Relaxed structures: F-43m BP(100) on P4/nmm NdOBr(001)

8 cells of BP(100) on 5 of NdOBr(001), with [001] along [120]; the film is strained by −0.1% and −0.1% in the plane and +0.1% along its normal. The learned potential PET-MAD placed the film on the substrate, for up to three pairs of terminations. DFT then relaxed up to 6 Å on each side of the interface, with the rest of the substrate held and the rest of the film rigid, and the same atoms of each slab alone.

The interface (80 B, 30 Br, 30 Nd, 30 O and 80 P atoms), relaxed in r2SCAN+rVV10:
250
Lattice="4.0469 8.0938 0 -8.0938 4.0469 0 0 0 60.48" pbc="T T F"
Br -6.072 4.049 6.952
Br -2.025 4.049 6.952
Br 2.022 4.049 6.952
Br -2.025 8.096 6.952
Br 2.022 8.096 6.952
Nd -4.046 2.024 8.58
Nd 0.001 2.024 8.58
Nd -4.046 6.071 8.58
Nd 0.001 6.071 8.58
Nd -4.046 10.118 8.58
O -2.019 2.025 9.816
O -8.09 4.048 9.818
O -4.043 4.048 9.818
O 0.004 4.049 9.818
O -6.066 6.071 9.816
O -2.019 6.071 9.816
O 2.028 6.071 9.816
O -4.043 8.095 9.818
O 0.004 8.095 9.818
O -2.019 10.118 9.816
Nd -6.069 4.049 11.058
Nd -2.022 4.049 11.058
Nd 2.025 4.049 11.058
Nd -2.022 8.096 11.058
Nd 2.025 8.096 11.058
Br -4.047 2.023 12.592
Br 0 2.023 12.592
Br -4.047 6.07 12.592
Br 0 6.07 12.592
Br -4.047 10.117 12.592
Br -6.07 4.047 14.704
Br -2.023 4.047 14.704
Br 2.023 4.047 14.704
Br -2.023 8.094 14.704
Br 2.023 8.094 14.704
Nd -4.047 2.023 16.218
Nd 0 2.023 16.218
Nd -4.047 6.07 16.218
Nd 0 6.07 16.218
Nd -4.047 10.117 16.218
O 0 0 17.398
O -2.023 2.023 17.398
O -4.047 4.047 17.398
O 0 4.047 17.398
O -6.07 6.07 17.398
O -2.023 6.07 17.398
O 2.023 6.07 17.398
O -4.047 8.094 17.398
O 0 8.094 17.398
O -2.023 10.117 17.398
Nd -6.07 4.047 18.578
Nd -2.023 4.047 18.578
Nd 2.023 4.047 18.578
Nd -2.023 8.094 18.578
Nd 2.023 8.094 18.578
Br -4.047 2.023 20.093
Br 0 2.023 20.093
Br -4.047 6.07 20.093
Br 0 6.07 20.093
Br -4.047 10.117 20.093
Br -6.07 4.047 22.204
Br -2.023 4.047 22.204
Br 2.023 4.047 22.204
Br -2.023 8.094 22.204
Br 2.023 8.094 22.204
Nd -4.044 2.021 23.722
Nd -0.003 2.021 23.72
Nd -4.046 6.073 23.722
Nd -0.004 6.069 23.725
Nd -4.05 10.114 23.717
O -2.022 2.021 24.907
O -4.045 4.049 24.899
O -0.004 4.042 24.903
O -6.072 6.07 24.899
O -2.028 6.07 24.908
O 2.023 6.069 24.899
O -4.047 8.095 24.905
O -0.001 8.092 24.899
O 4.042 8.089 24.899
O -2.026 10.113 24.895
Nd -6.075 4.038 26.061
Nd -2.026 4.045 26.081
Nd 2.022 4.05 26.075
Nd -2.02 8.097 26.086
Nd 2.017 8.088 26.085
Br -4.051 2.025 27.659
Br 0.015 1.986 27.675
Br -4.066 6.097 27.677
Br -0.001 6.061 27.66
Br -4.048 10.117 27.693
P 1.85 7.578 30.531
P -1.955 8.565 30.53
P -0.212 3.571 30.56
P -3.934 4.478 30.572
B 0.893 6.684 31.844
B -0.999 9.46 31.843
B -1.13 2.64 31.862
B 1.083 3.388 31.876
B -5.238 4.662 31.878
B -3.015 5.413 31.867
B 3.125 7.437 31.873
B -3.23 8.707 31.872
P -0.052 8.073 32.829
P -0.972 1.006 32.874
P -5.197 2.996 32.876
P -2.074 4.025 32.853
P 1.044 5.055 32.876
P -6.124 6.049 32.902
P -3.179 7.046 32.876
P -4.099 10.096 32.908
B -3.611 3.485 34.003
B -0.541 4.566 34.004
B -1.588 7.54 33.993
B 1.483 8.605 33.992
B 0.496 1.451 34.076
B 2.517 5.499 34.076
B -4.649 6.6 34.075
B -2.622 10.646 34.077
P -0.04 3.023 35.149
P -4.112 5.028 35.148
P 1.981 7.069 35.147
P -2.087 9.076 35.148
P -3.087 1.999 35.154
P -7.134 4.025 35.234
P -1.065 6.053 35.155
P -5.112 8.073 35.233
B -1.564 2.511 36.289
B 1.455 3.519 36.322
B -5.607 4.531 36.321
B -2.588 5.539 36.289
B 0.458 6.561 36.29
B 3.477 7.566 36.32
B -3.583 8.578 36.32
B -0.563 9.584 36.29
P -1.064 0.99 37.438
P -5.111 3.014 37.438
P -2.076 4.025 37.438
P 0.959 5.037 37.438
P -6.123 6.049 37.438
P -3.088 7.06 37.438
P -0.053 8.072 37.438
P -4.099 10.096 37.438
B 0.453 1.496 38.57
B -3.594 3.519 38.57
B -0.559 4.531 38.57
B 2.477 5.543 38.57
B -4.605 6.555 38.57
B -1.57 7.566 38.57
B 1.465 8.578 38.57
B -2.582 10.601 38.57
P -3.088 2.002 39.703
P -0.053 3.014 39.703
P -7.135 4.025 39.703
P -4.1 5.037 39.703
P -1.064 6.049 39.703
P 1.971 7.06 39.703
P -5.111 8.072 39.703
P -2.076 9.084 39.703
B -1.57 2.508 40.836
B 1.465 3.519 40.836
B -5.617 4.531 40.836
B -2.582 5.543 40.836
B 0.453 6.555 40.836
B 3.488 7.566 40.836
B -3.594 8.578 40.836
B -0.559 9.59 40.836
P -1.064 0.99 41.968
P -5.111 3.014 41.968
P -2.076 4.025 41.968
P 0.959 5.037 41.968
P -6.123 6.049 41.968
P -3.088 7.06 41.968
P -0.053 8.072 41.968
P -4.099 10.096 41.968
B 0.453 1.496 43.101
B -3.594 3.519 43.101
B -0.559 4.531 43.101
B 2.477 5.543 43.101
B -4.605 6.555 43.101
B -1.57 7.566 43.101
B 1.465 8.578 43.101
B -2.582 10.601 43.101
P -3.088 2.002 44.234
P -0.053 3.014 44.234
P -7.135 4.025 44.234
P -4.1 5.037 44.234
P -1.064 6.049 44.234
P 1.971 7.06 44.234
P -5.111 8.072 44.234
P -2.076 9.084 44.234
B -1.57 2.508 45.366
B 1.465 3.519 45.366
B -5.617 4.531 45.366
B -2.582 5.543 45.366
B 0.453 6.555 45.366
B 3.488 7.566 45.366
B -3.594 8.578 45.366
B -0.559 9.59 45.366
P -1.064 0.99 46.499
P -5.111 3.014 46.499
P -2.076 4.025 46.499
P 0.959 5.037 46.499
P -6.123 6.049 46.499
P -3.088 7.06 46.499
P -0.053 8.072 46.499
P -4.099 10.096 46.499
B 0.453 1.496 47.632
B -3.594 3.519 47.632
B -0.559 4.531 47.632
B 2.477 5.543 47.632
B -4.605 6.555 47.632
B -1.57 7.566 47.632
B 1.465 8.578 47.632
B -2.582 10.601 47.632
P -0.052 3.014 48.745
P -4.099 5.038 48.745
P 1.971 7.061 48.745
P -2.076 9.085 48.745
P -3.087 2.003 48.783
P -7.134 4.026 48.783
P -1.064 6.05 48.783
P -5.111 8.073 48.783
B -1.528 2.522 49.895
B 1.424 3.506 49.895
B -5.575 4.546 49.895
B -2.623 5.53 49.895
B 0.495 6.569 49.895
B 3.448 7.553 49.895
B -3.552 8.593 49.895
B -0.599 9.577 49.895
P -1.066 0.993 51.051
P -5.113 3.016 51.051
P -2.077 4.026 51.051
P 0.957 5.039 51.051
P -6.123 6.049 51.051
P -3.089 7.063 51.051
P -0.053 8.072 51.051
P -4.1 10.096 51.051
B -3.445 3.072 52.028
B -0.709 4.982 52.028
B -7.492 5.096 52.028
B -4.756 7.006 52.028
B -1.421 7.119 52.028
B 1.314 9.029 52.028
B -5.468 9.142 52.028
B -2.733 11.052 52.028
P -3.107 1.999 53.5
P -7.154 4.023 53.5
P -1.083 6.046 53.5
P -5.13 8.07 53.5

The strained slab of F-43m BP(100) alone (80 B and 80 P atoms), relaxed in r2SCAN+rVV10:
160
Lattice="4.0469 8.0938 0 -8.0938 4.0469 0 0 0 38.4" pbc="T T F"
P -0.058 3.013 7.616
P -4.106 5.039 7.617
P 1.969 7.054 7.616
P -2.077 9.075 7.616
B -1.084 2.665 9.135
B 0.973 3.35 9.134
B -5.131 4.688 9.135
B -3.074 5.374 9.135
B 0.94 6.711 9.134
B 2.997 7.397 9.135
B -3.107 8.735 9.134
B -1.05 9.42 9.135
P -1.067 0.984 10.115
P -5.113 3.007 10.116
P -2.08 4.019 10.116
P 0.957 5.03 10.115
P -6.127 6.041 10.116
P -3.09 7.055 10.115
P -0.055 8.066 10.116
P -4.102 10.09 10.116
B 0.463 1.451 11.268
B -3.583 3.474 11.268
B -0.574 4.564 11.267
B 2.487 5.498 11.268
B -4.621 6.587 11.267
B -1.56 7.521 11.267
B 1.45 8.61 11.267
B -2.597 10.634 11.267
P -3.09 1.995 12.429
P -0.056 3.007 12.379
P -7.138 4.019 12.429
P -4.102 5.031 12.38
P -1.068 6.042 12.429
P 1.968 7.054 12.38
P -5.114 8.066 12.429
P -2.079 9.078 12.379
B -1.564 2.504 13.537
B 1.453 3.51 13.537
B -5.611 4.528 13.537
B -2.594 5.533 13.537
B 0.459 6.551 13.536
B 3.477 7.557 13.537
B -3.587 8.575 13.536
B -0.57 9.58 13.537
P -1.067 0.984 14.669
P -5.114 3.007 14.669
P -2.079 4.019 14.669
P 0.956 5.031 14.669
P -6.126 6.042 14.669
P -3.091 7.054 14.669
P -0.055 8.066 14.669
P -4.102 10.089 14.669
B 0.451 1.49 15.802
B -3.596 3.513 15.802
B -0.561 4.525 15.802
B 2.474 5.536 15.802
B -4.608 6.548 15.802
B -1.573 7.56 15.802
B 1.462 8.572 15.802
B -2.585 10.595 15.802
P -3.091 1.995 16.934
P -0.055 3.007 16.934
P -7.137 4.019 16.934
P -4.102 5.031 16.934
P -1.067 6.042 16.934
P 1.968 7.054 16.934
P -5.114 8.066 16.934
P -2.079 9.078 16.934
B -1.573 2.501 18.067
B 1.462 3.513 18.067
B -5.62 4.525 18.067
B -2.585 5.536 18.067
B 0.451 6.548 18.067
B 3.486 7.56 18.067
B -3.596 8.572 18.067
B -0.561 9.583 18.067
P -1.067 0.984 19.2
P -5.114 3.007 19.2
P -2.079 4.019 19.2
P 0.956 5.031 19.2
P -6.126 6.042 19.2
P -3.091 7.054 19.2
P -0.055 8.066 19.2
P -4.102 10.089 19.2
B 0.451 1.49 20.332
B -3.596 3.513 20.332
B -0.561 4.525 20.332
B 2.474 5.536 20.332
B -4.608 6.548 20.332
B -1.573 7.56 20.332
B 1.462 8.572 20.332
B -2.585 10.595 20.332
P -3.091 1.995 21.465
P -0.055 3.007 21.465
P -7.137 4.019 21.465
P -4.102 5.031 21.465
P -1.067 6.042 21.465
P 1.968 7.054 21.465
P -5.114 8.066 21.465
P -2.079 9.078 21.465
B -1.573 2.501 22.598
B 1.462 3.513 22.598
B -5.62 4.525 22.598
B -2.585 5.536 22.598
B 0.451 6.548 22.598
B 3.486 7.56 22.598
B -3.596 8.572 22.598
B -0.561 9.583 22.598
P -1.067 0.984 23.73
P -5.114 3.007 23.73
P -2.079 4.019 23.73
P 0.956 5.031 23.73
P -6.126 6.042 23.73
P -3.091 7.054 23.73
P -0.055 8.066 23.73
P -4.102 10.089 23.73
B 0.451 1.49 24.863
B -3.596 3.513 24.863
B -0.561 4.525 24.863
B 2.474 5.536 24.863
B -4.608 6.548 24.863
B -1.573 7.56 24.863
B 1.462 8.572 24.863
B -2.585 10.595 24.863
P -3.09 1.996 26.014
P -0.055 3.008 25.976
P -7.137 4.02 26.014
P -4.102 5.031 25.976
P -1.066 6.043 26.014
P 1.968 7.055 25.976
P -5.113 8.067 26.014
P -2.079 9.078 25.976
B -1.531 2.516 27.127
B 1.422 3.5 27.127
B -5.578 4.539 27.127
B -2.625 5.523 27.127
B 0.492 6.563 27.127
B 3.445 7.547 27.127
B -3.555 8.586 27.127
B -0.602 9.57 27.127
P -1.069 0.986 28.283
P -5.115 3.01 28.283
P -2.079 4.019 28.283
P 0.955 5.033 28.283
P -6.126 6.043 28.283
P -3.092 7.056 28.283
P -0.056 8.066 28.283
P -4.103 10.089 28.283
B -3.447 3.066 29.259
B -0.712 4.976 29.26
B -7.494 5.089 29.259
B -4.759 6.999 29.26
B -1.424 7.113 29.259
B 1.312 9.023 29.26
B -5.471 9.136 29.259
B -2.735 11.046 29.26
P -3.11 1.993 30.731
P -7.156 4.016 30.731
P -1.086 6.04 30.731
P -5.133 8.063 30.731

The interface (80 B, 30 Br, 30 Nd, 30 O and 80 P atoms), relaxed in r2SCAN+rVV10:
250
Lattice="4.0469 8.0938 0 -8.0938 4.0469 0 0 0 60.48" pbc="T T F"
Br -6.072 4.049 7.759
Br -2.025 4.049 7.759
Br 2.022 4.049 7.759
Br -2.025 8.096 7.759
Br 2.022 8.096 7.759
Nd -4.046 2.024 9.387
Nd 0.001 2.024 9.387
Nd -4.046 6.071 9.387
Nd 0.001 6.071 9.387
Nd -4.046 10.118 9.387
O -2.019 2.025 10.623
O -8.09 4.048 10.625
O -4.043 4.048 10.625
O 0.004 4.049 10.625
O -6.066 6.071 10.623
O -2.019 6.071 10.623
O 2.028 6.071 10.623
O -4.043 8.095 10.625
O 0.004 8.095 10.625
O -2.019 10.118 10.623
Nd -6.069 4.049 11.865
Nd -2.022 4.049 11.865
Nd 2.025 4.049 11.865
Nd -2.022 8.096 11.865
Nd 2.025 8.096 11.865
Br -4.047 2.023 13.399
Br 0 2.023 13.399
Br -4.047 6.07 13.399
Br 0 6.07 13.399
Br -4.047 10.117 13.399
Br -6.07 4.047 15.511
Br -2.023 4.047 15.511
Br 2.023 4.047 15.511
Br -2.023 8.094 15.511
Br 2.023 8.094 15.511
Nd -4.047 2.023 17.025
Nd 0 2.023 17.025
Nd -4.047 6.07 17.025
Nd 0 6.07 17.025
Nd -4.047 10.117 17.025
O 0 0 18.205
O -2.023 2.023 18.205
O -4.047 4.047 18.205
O 0 4.047 18.205
O -6.07 6.07 18.205
O -2.023 6.07 18.205
O 2.023 6.07 18.205
O -4.047 8.094 18.205
O 0 8.094 18.205
O -2.023 10.117 18.205
Nd -6.07 4.047 19.385
Nd -2.023 4.047 19.385
Nd 2.023 4.047 19.385
Nd -2.023 8.094 19.385
Nd 2.023 8.094 19.385
Br -4.047 2.023 20.9
Br 0 2.023 20.9
Br -4.047 6.07 20.9
Br 0 6.07 20.9
Br -4.047 10.117 20.9
Br -6.07 4.047 23.011
Br -2.023 4.047 23.011
Br 2.023 4.047 23.011
Br -2.023 8.094 23.011
Br 2.023 8.094 23.011
Nd -4.047 2.024 24.517
Nd 0.001 2.022 24.526
Nd -4.047 6.07 24.527
Nd -0.001 6.071 24.526
Nd -4.046 10.116 24.517
O -2.027 2.024 25.694
O -4.048 4.045 25.698
O 0 4.047 25.701
O -6.07 6.07 25.703
O -2.023 6.07 25.703
O 2.028 6.069 25.694
O -4.045 8.095 25.698
O 0 8.098 25.696
O -2.023 10.117 25.695
O -4.047 12.136 25.696
Nd -6.072 4.04 26.879
Nd -2.026 4.043 26.874
Nd -6.067 8.097 26.874
Nd -2.02 8.1 26.879
Nd 2.024 8.093 26.873
Br -0.033 2.002 28.445
Br -4.045 6.068 28.447
Br 0.034 6.092 28.447
Br -4.067 2.043 28.478
Br -4.027 10.095 28.478
B -2.027 10.09 31.736
B -0.003 4.02 31.783
B -4.051 6.043 31.753
B 2.02 8.067 31.763
P -2.563 1.641 31.938
P -6.626 3.662 31.915
P -3.493 4.38 31.941
P 2.556 6.399 31.938
P -4.608 7.706 31.942
P -1.475 8.425 31.914
P 0.567 2.365 31.965
P -0.575 5.675 31.964
B -1.01 2.002 33.188
B -5.066 4.024 33.171
B -2.035 5.026 33.195
B 1.002 6.041 33.187
B -6.067 7.064 33.195
B -3.036 8.067 33.17
B -0.002 9.079 33.162
B -4.053 11.104 33.162
P -0.503 0.48 34.304
P -4.555 2.503 34.298
P -1.528 3.512 34.318
P 1.519 4.531 34.318
P -5.571 5.538 34.31
P -2.532 6.553 34.31
P 0.494 7.563 34.304
P -3.548 9.586 34.298
B -3.043 3.006 35.446
B -0.004 4.021 35.445
B -7.086 5.031 35.445
B -4.052 6.045 35.442
B -1.017 7.058 35.444
B 2.019 8.068 35.435
B -5.06 9.084 35.445
B -2.028 10.091 35.434
P -2.535 1.49 36.573
P 0.501 2.502 36.575
P -6.58 3.513 36.573
P -3.546 4.526 36.574
P -0.511 5.54 36.575
P 2.525 6.552 36.574
P -4.558 7.563 36.575
P -1.523 8.575 36.573
B -1.017 1.998 37.708
B -5.064 4.021 37.708
B -2.029 5.033 37.708
B 1.007 6.045 37.708
B -6.075 7.056 37.708
B -3.04 8.068 37.708
B -0.005 9.08 37.708
B -4.052 11.103 37.708
P -0.511 0.48 38.84
P -4.558 2.503 38.84
P -1.523 3.515 38.84
P 1.512 4.527 38.84
P -5.57 5.539 38.84
P -2.534 6.55 38.84
P 0.501 7.562 38.84
P -3.546 9.586 38.84
B -3.04 3.009 39.973
B -0.005 4.021 39.973
B -7.087 5.033 39.973
B -4.052 6.045 39.973
B -1.017 7.056 39.973
B 2.018 8.068 39.973
B -5.064 9.08 39.973
B -2.029 10.091 39.973
P -2.534 1.492 41.106
P 0.501 2.504 41.106
P -6.581 3.515 41.106
P -3.546 4.527 41.106
P -0.511 5.539 41.106
P 2.524 6.55 41.106
P -4.558 7.562 41.106
P -1.523 8.574 41.106
B -1.017 1.998 42.238
B -5.064 4.021 42.238
B -2.029 5.033 42.238
B 1.007 6.045 42.238
B -6.075 7.056 42.238
B -3.04 8.068 42.238
B -0.005 9.08 42.238
B -4.052 11.103 42.238
P -0.511 0.48 43.371
P -4.558 2.503 43.371
P -1.523 3.515 43.371
P 1.512 4.527 43.371
P -5.57 5.539 43.371
P -2.534 6.55 43.371
P 0.501 7.562 43.371
P -3.546 9.586 43.371
B -3.04 3.009 44.504
B -0.005 4.021 44.504
B -7.087 5.033 44.504
B -4.052 6.045 44.504
B -1.017 7.056 44.504
B 2.018 8.068 44.504
B -5.064 9.08 44.504
B -2.029 10.091 44.504
P -2.534 1.492 45.636
P 0.501 2.504 45.636
P -6.581 3.515 45.636
P -3.546 4.527 45.636
P -0.511 5.539 45.636
P 2.524 6.55 45.636
P -4.558 7.562 45.636
P -1.523 8.574 45.636
B -1.017 1.998 46.769
B -5.064 4.021 46.769
B -2.029 5.033 46.769
B 1.007 6.045 46.769
B -6.075 7.056 46.769
B -3.04 8.068 46.769
B -0.005 9.08 46.769
B -4.052 11.103 46.769
P -0.511 0.48 47.902
P -4.558 2.503 47.902
P -1.523 3.515 47.902
P 1.512 4.527 47.902
P -5.57 5.539 47.902
P -2.534 6.55 47.902
P 0.501 7.562 47.902
P -3.546 9.586 47.902
B -3.04 3.01 49.031
B -0.006 4.023 49.031
B -7.087 5.034 49.031
B -4.053 6.046 49.031
B -1.017 7.057 49.031
B 2.018 8.07 49.031
B -5.064 9.081 49.031
B -2.029 10.093 49.031
P -2.533 1.491 50.159
P 0.501 2.509 50.158
P -6.58 3.515 50.159
P -3.546 4.532 50.158
P -0.51 5.538 50.159
P 2.524 6.556 50.158
P -4.556 7.562 50.159
P -1.523 8.579 50.158
B -1.017 2.002 51.304
B -5.064 4.025 51.304
B -2.028 5.034 51.304
B 1.006 6.049 51.304
B -6.075 7.057 51.304
B -3.041 8.072 51.304
B -0.005 9.081 51.304
B -4.052 11.104 51.304
P -0.645 0.437 52.494
P -4.692 2.461 52.494
P -1.384 3.565 52.502
P 1.378 4.484 52.494
P -5.431 5.588 52.502
P -2.669 6.508 52.494
P 0.64 7.612 52.502
P -3.407 9.635 52.502
B -3.039 3.015 52.779
B -7.086 5.038 52.779
B -1.016 7.062 52.779
B -5.063 9.085 52.779

The strained slab of F-43m BP(100) alone (80 B and 80 P atoms), relaxed in r2SCAN+rVV10:
160
Lattice="4.0469 8.0938 0 -8.0938 4.0469 0 0 0 34.56" pbc="T T F"
B -0.003 4.016 6.799
B -4.05 6.04 6.799
B 2.021 8.063 6.799
B -2.026 10.087 6.799
P -2.58 1.632 6.976
P 0.551 2.355 6.975
P -6.627 3.655 6.977
P -3.496 4.378 6.976
P -0.557 5.678 6.977
P 2.575 6.402 6.976
P -4.604 7.702 6.977
P -1.472 8.425 6.976
B -1.016 1.996 8.216
B -5.062 4.019 8.216
B -2.027 5.031 8.216
B 1.008 6.043 8.216
B -6.075 7.054 8.216
B -3.038 8.066 8.216
B -0.004 9.078 8.216
B -4.05 11.101 8.216
P -0.504 0.481 9.345
P -4.551 2.504 9.345
P -1.526 3.512 9.346
P 1.518 4.527 9.345
P -5.573 5.535 9.345
P -2.528 6.55 9.346
P 0.498 7.559 9.346
P -3.549 9.582 9.346
B -3.039 3.007 10.485
B -0.004 4.019 10.478
B -7.086 5.031 10.484
B -4.051 6.042 10.478
B -1.015 7.055 10.484
B 2.021 8.067 10.477
B -5.063 9.078 10.484
B -2.026 10.09 10.478
P -2.532 1.489 11.613
P 0.502 2.502 11.613
P -6.579 3.513 11.613
P -3.545 4.526 11.613
P -0.509 5.537 11.613
P 2.526 6.55 11.613
P -4.556 7.56 11.613
P -1.521 8.572 11.613
B -1.015 1.996 12.747
B -5.062 4.02 12.747
B -2.027 5.031 12.747
B 1.008 6.043 12.747
B -6.074 7.055 12.747
B -3.039 8.066 12.747
B -0.003 9.078 12.747
B -4.05 11.102 12.747
P -0.509 0.479 13.88
P -4.556 2.502 13.88
P -1.521 3.514 13.88
P 1.514 4.526 13.88
P -5.568 5.537 13.88
P -2.533 6.549 13.88
P 0.502 7.561 13.88
P -3.544 9.584 13.88
B -3.039 3.008 15.013
B -0.003 4.02 15.013
B -7.085 5.031 15.013
B -4.05 6.043 15.013
B -1.015 7.055 15.013
B 2.02 8.067 15.013
B -5.062 9.078 15.013
B -2.027 10.09 15.013
P -2.533 1.49 16.145
P 0.502 2.502 16.145
P -6.58 3.514 16.145
P -3.544 4.526 16.145
P -0.509 5.537 16.145
P 2.526 6.549 16.145
P -4.556 7.561 16.145
P -1.521 8.572 16.145
B -1.015 1.996 17.278
B -5.062 4.02 17.278
B -2.027 5.031 17.278
B 1.008 6.043 17.278
B -6.074 7.055 17.278
B -3.039 8.066 17.278
B -0.003 9.078 17.278
B -4.05 11.102 17.278
P -0.509 0.479 18.41
P -4.556 2.502 18.41
P -1.521 3.514 18.41
P 1.514 4.526 18.41
P -5.568 5.537 18.41
P -2.533 6.549 18.41
P 0.502 7.561 18.41
P -3.544 9.584 18.41
B -3.039 3.008 19.543
B -0.003 4.02 19.543
B -7.085 5.031 19.543
B -4.05 6.043 19.543
B -1.015 7.055 19.543
B 2.02 8.067 19.543
B -5.062 9.078 19.543
B -2.027 10.09 19.543
P -2.533 1.49 20.676
P 0.502 2.502 20.676
P -6.58 3.514 20.676
P -3.544 4.526 20.676
P -0.509 5.537 20.676
P 2.526 6.549 20.676
P -4.556 7.561 20.676
P -1.521 8.572 20.676
B -1.015 1.996 21.808
B -5.062 4.02 21.808
B -2.027 5.031 21.808
B 1.008 6.043 21.808
B -6.074 7.055 21.808
B -3.039 8.066 21.808
B -0.003 9.078 21.808
B -4.05 11.102 21.808
P -0.509 0.479 22.941
P -4.556 2.502 22.941
P -1.521 3.514 22.941
P 1.514 4.526 22.941
P -5.568 5.537 22.941
P -2.533 6.549 22.941
P 0.502 7.561 22.941
P -3.544 9.584 22.941
B -3.039 3.009 24.071
B -0.004 4.021 24.071
B -7.086 5.032 24.071
B -4.051 6.045 24.071
B -1.015 7.056 24.071
B 2.019 8.068 24.071
B -5.062 9.079 24.071
B -2.028 10.092 24.071
P -2.531 1.49 25.198
P 0.502 2.508 25.197
P -6.578 3.514 25.198
P -3.545 4.531 25.197
P -0.508 5.537 25.198
P 2.526 6.554 25.197
P -4.555 7.56 25.198
P -1.521 8.578 25.197
B -1.016 2 26.343
B -5.062 4.024 26.343
B -2.026 5.032 26.343
B 1.008 6.047 26.343
B -6.073 7.056 26.343
B -3.039 8.071 26.343
B -0.003 9.079 26.343
B -4.05 11.103 26.343
P -0.644 0.436 27.534
P -4.691 2.459 27.534
P -1.382 3.563 27.541
P 1.38 4.483 27.534
P -5.429 5.587 27.541
P -2.667 6.506 27.534
P 0.641 7.61 27.541
P -3.405 9.634 27.541
B -3.038 3.014 27.818
B -7.084 5.037 27.818
B -1.014 7.06 27.818
B -5.061 9.084 27.818
